Relaxed structures from a DFT study of the reaction AlMe2* → AlMe* + Me* (further dissociation; following AlMe3 → AlMe2* + Me*; the grafted Al is bonded to four W of the surface) on bare W(110)

They can include metastable forms and reference structures, such as a clean host or a free molecule. Learned potentials proposed many of the starting structures, and made any amorphous part.

A slab (AlC3H9W64), relaxed in r2SCAN+rVV10 with the first 32 atoms held:
77
Lattice="10.9511 0 0 -3.6504 10.3248 0 0 0 25" pbc="T T F"
W 0.913 1.291 6
W 3.65 1.291 6
W 6.388 1.291 6
W 9.126 1.291 6
W 0 3.872 6
W 2.738 3.872 6
W 5.475 3.872 6
W 8.213 3.872 6
W -0.913 6.453 6
W 1.825 6.453 6
W 4.563 6.453 6
W 7.301 6.453 6
W -1.825 9.034 6
W 0.913 9.034 6
W 3.65 9.034 6
W 6.388 9.034 6
W 0 0 8.235
W 2.738 0 8.235
W 5.476 0 8.235
W 8.213 0 8.235
W -0.913 2.581 8.235
W 1.825 2.581 8.235
W 4.563 2.581 8.235
W 7.301 2.581 8.235
W -1.825 5.162 8.235
W 0.913 5.162 8.235
W 3.65 5.162 8.235
W 6.388 5.162 8.235
W -2.738 7.744 8.235
W 0 7.744 8.235
W 2.738 7.744 8.235
W 5.475 7.744 8.235
W 0.908 1.293 10.484
W 3.654 1.295 10.474
W 6.399 1.29 10.478
W 9.125 1.291 10.484
W 0.015 3.868 10.478
W 2.729 3.872 10.472
W 5.476 3.884 10.463
W 8.224 3.867 10.48
W -0.912 6.445 10.476
W 1.826 6.449 10.486
W 4.562 6.455 10.483
W 7.293 6.452 10.478
W -1.829 9.022 10.46
W 0.911 9.032 10.476
W 3.647 9.033 10.477
W 6.378 9.042 10.473
W 4.595 2.618 12.626
W 6.417 5.143 12.645
W 0.924 5.153 12.641
W 9.119 5.176 12.633
W -2.72 7.74 12.623
W 2.7 7.798 12.628
W -3.621 10.287 12.636
W -0.942 10.282 12.638
W 5.438 0.017 12.692
W -0.9 2.555 12.674
W 1.833 2.562 12.691
W 7.279 2.596 12.659
W 3.642 5.192 12.676
W 0.013 7.737 12.654
W 5.462 7.754 12.675
W 4.567 10.315 12.678
C 5.185 6.033 14.348
C 8.512 1.707 14.351
Al 3.668 1.271 14.696
H 8.451 0.67 14.776
H 9.473 2.107 14.772
H 4.226 5.64 14.777
H 5.253 7.072 14.769
H 7.71 2.277 14.878
H 5.986 5.461 14.87
C 3.712 1.346 16.65
H 4.678 1.005 17.028
H 3.554 2.369 17.001
H 2.936 0.714 17.089

A slab (AlC3H9W64), relaxed in r2SCAN+rVV10 with the first 32 atoms held:
77
Lattice="10.9511 0 0 -3.6504 10.3248 0 0 0 25" pbc="T T F"
W 0.913 1.291 6
W 3.65 1.291 6
W 6.388 1.291 6
W 9.126 1.291 6
W 0 3.872 6
W 2.738 3.872 6
W 5.475 3.872 6
W 8.213 3.872 6
W -0.913 6.453 6
W 1.825 6.453 6
W 4.563 6.453 6
W 7.301 6.453 6
W -1.825 9.034 6
W 0.913 9.034 6
W 3.65 9.034 6
W 6.388 9.034 6
W 0 0 8.235
W 2.738 0 8.235
W 5.476 0 8.235
W 8.213 0 8.235
W -0.913 2.581 8.235
W 1.825 2.581 8.235
W 4.563 2.581 8.235
W 7.301 2.581 8.235
W -1.825 5.162 8.235
W 0.913 5.162 8.235
W 3.65 5.162 8.235
W 6.388 5.162 8.235
W -2.738 7.744 8.235
W 0 7.744 8.235
W 2.738 7.744 8.235
W 5.475 7.744 8.235
W 0.91 1.291 10.477
W 3.654 1.289 10.486
W 6.384 1.298 10.468
W 9.129 1.291 10.481
W 0.006 3.869 10.478
W 2.739 3.866 10.472
W 5.47 3.884 10.483
W 8.222 3.882 10.452
W 1.826 6.446 10.484
W -0.921 6.452 10.464
W 4.562 6.454 10.482
W 7.293 6.463 10.482
W -1.833 9.03 10.482
W 0.907 9.03 10.473
W 3.645 9.04 10.49
W 6.376 9.045 10.475
W 2.667 0.048 12.637
W -0.91 2.577 12.644
W 1.836 2.597 12.644
W 7.333 2.628 12.62
W -1.826 5.17 12.615
W 0.935 5.159 12.633
W -2.719 7.751 12.634
W 7.271 10.314 12.642
W 4.564 2.545 12.689
W 3.644 5.172 12.679
W 6.413 5.154 12.655
W 2.708 7.741 12.66
W -0.011 7.761 12.656
W 5.431 7.753 12.682
W 1.777 10.293 12.714
W 4.545 10.321 12.684
C 5.184 6.005 14.356
C 1.457 8.529 14.351
Al 6.389 1.465 14.711
H 0.464 8.166 14.737
H 1.472 9.633 14.678
H 4.219 5.599 14.766
H 5.235 7.046 14.776
H 5.979 5.441 14.896
H 2.208 8.058 15.011
C 6.341 1.258 16.657
H 7.068 0.507 16.981
H 5.354 0.946 17.007
H 6.593 2.195 17.159

A slab (AlC3H9W64), relaxed in r2SCAN+rVV10 with the first 32 atoms held:
77
Lattice="10.9511 0 0 -3.6504 10.3248 0 0 0 25" pbc="T T F"
W 0.913 1.291 6
W 3.65 1.291 6
W 6.388 1.291 6
W 9.126 1.291 6
W 0 3.872 6
W 2.738 3.872 6
W 5.475 3.872 6
W 8.213 3.872 6
W -0.913 6.453 6
W 1.825 6.453 6
W 4.563 6.453 6
W 7.301 6.453 6
W -1.825 9.034 6
W 0.913 9.034 6
W 3.65 9.034 6
W 6.388 9.034 6
W 0 0 8.235
W 2.738 0 8.235
W 5.476 0 8.235
W 8.213 0 8.235
W -0.913 2.581 8.235
W 1.825 2.581 8.235
W 4.563 2.581 8.235
W 7.301 2.581 8.235
W -1.825 5.162 8.235
W 0.913 5.162 8.235
W 3.65 5.162 8.235
W 6.388 5.162 8.235
W -2.738 7.744 8.235
W 0 7.744 8.235
W 2.738 7.744 8.235
W 5.475 7.744 8.235
W 0.911 1.29 10.476
W 3.644 1.289 10.478
W 6.384 1.298 10.469
W 9.115 1.298 10.49
W 0.001 3.874 10.481
W 2.737 3.862 10.47
W 5.475 3.871 10.488
W 8.218 3.877 10.474
W 1.828 6.444 10.482
W -0.918 6.459 10.464
W 4.562 6.453 10.48
W 7.299 6.464 10.483
W -1.832 9.035 10.48
W 0.904 9.025 10.455
W 3.655 9.032 10.484
W 6.381 9.051 10.475
W 2.721 0.02 12.648
W 1.844 2.606 12.634
W 0.94 5.18 12.632
W 6.365 5.19 12.65
W -0.011 7.75 12.624
W 8.215 7.723 12.637
W 2.692 7.774 12.646
W 1.784 10.286 12.624
W 7.275 10.321 12.638
W -0.869 2.573 12.654
W 4.59 2.569 12.693
W 7.319 2.64 12.715
W 3.653 5.172 12.68
W 9.103 5.167 12.654
W 5.444 7.754 12.678
W 4.529 10.307 12.685
C 8.922 3.502 14.34
C 5.15 6.039 14.362
Al 6.238 1.24 14.712
H 7.9 3.112 14.686
H 8.945 4.552 14.742
H 4.18 5.646 14.773
H 5.2 7.09 14.763
H 5.938 5.485 14.919
H 9.643 2.938 14.963
C 6.395 1.317 16.661
H 7.439 1.42 16.97
H 6.001 0.407 17.119
H 5.839 2.164 17.071

A slab (AlC3H9W64), relaxed in r2SCAN+rVV10 with the first 32 atoms held:
77
Lattice="10.9511 0 0 -3.6504 10.3248 0 0 0 25" pbc="T T F"
W 0.913 1.291 6
W 3.65 1.291 6
W 6.388 1.291 6
W 9.126 1.291 6
W 0 3.872 6
W 2.738 3.872 6
W 5.476 3.872 6
W 8.213 3.872 6
W -0.913 6.453 6
W 1.825 6.453 6
W 4.563 6.453 6
W 7.301 6.453 6
W -1.825 9.034 6
W 0.913 9.034 6
W 3.65 9.034 6
W 6.388 9.034 6
W 0 0 8.235
W 2.738 0 8.235
W 5.476 0 8.235
W 8.213 0 8.235
W -0.913 2.581 8.235
W 1.825 2.581 8.235
W 4.563 2.581 8.235
W 7.301 2.581 8.235
W -1.825 5.162 8.235
W 0.913 5.162 8.235
W 3.65 5.162 8.235
W 6.388 5.162 8.235
W -2.738 7.744 8.235
W 0 7.744 8.235
W 2.738 7.744 8.235
W 5.476 7.744 8.235
W 0.919 1.285 10.487
W 3.647 1.291 10.492
W 6.389 1.296 10.474
W 9.131 1.295 10.473
W 0.004 3.872 10.472
W 2.744 3.862 10.481
W 5.474 3.877 10.482
W 8.218 3.881 10.456
W 1.826 6.442 10.477
W 4.564 6.45 10.485
W -0.913 6.451 10.472
W 7.293 6.461 10.485
W -1.828 9.026 10.476
W 0.897 9.028 10.461
W 3.66 9.026 10.474
W 6.384 9.046 10.479
W -0.905 2.565 12.633
W 7.312 2.619 12.634
W 0.933 5.174 12.636
W 9.122 5.161 12.617
W -2.717 7.748 12.635
W 0.005 7.774 12.632
W 2.711 7.764 12.635
W 1.821 10.26 12.624
W 7.274 10.312 12.633
W 2.748 0.018 12.694
W 4.601 2.533 12.736
W 1.809 2.605 12.654
W 6.403 5.149 12.658
W 3.651 5.186 12.672
W 5.46 7.745 12.683
W 4.546 10.312 12.693
C 2.939 1.748 14.388
C 5.173 6.015 14.359
Al 6.537 1.207 14.693
H 2.909 0.71 14.808
H 3.898 2.168 14.803
H 4.2 5.627 14.768
H 5.229 7.061 14.769
H 2.13 2.306 14.91
H 5.959 5.452 14.911
C 6.341 1.168 16.639
H 5.332 0.865 16.932
H 7.041 0.454 17.081
H 6.542 2.149 17.077
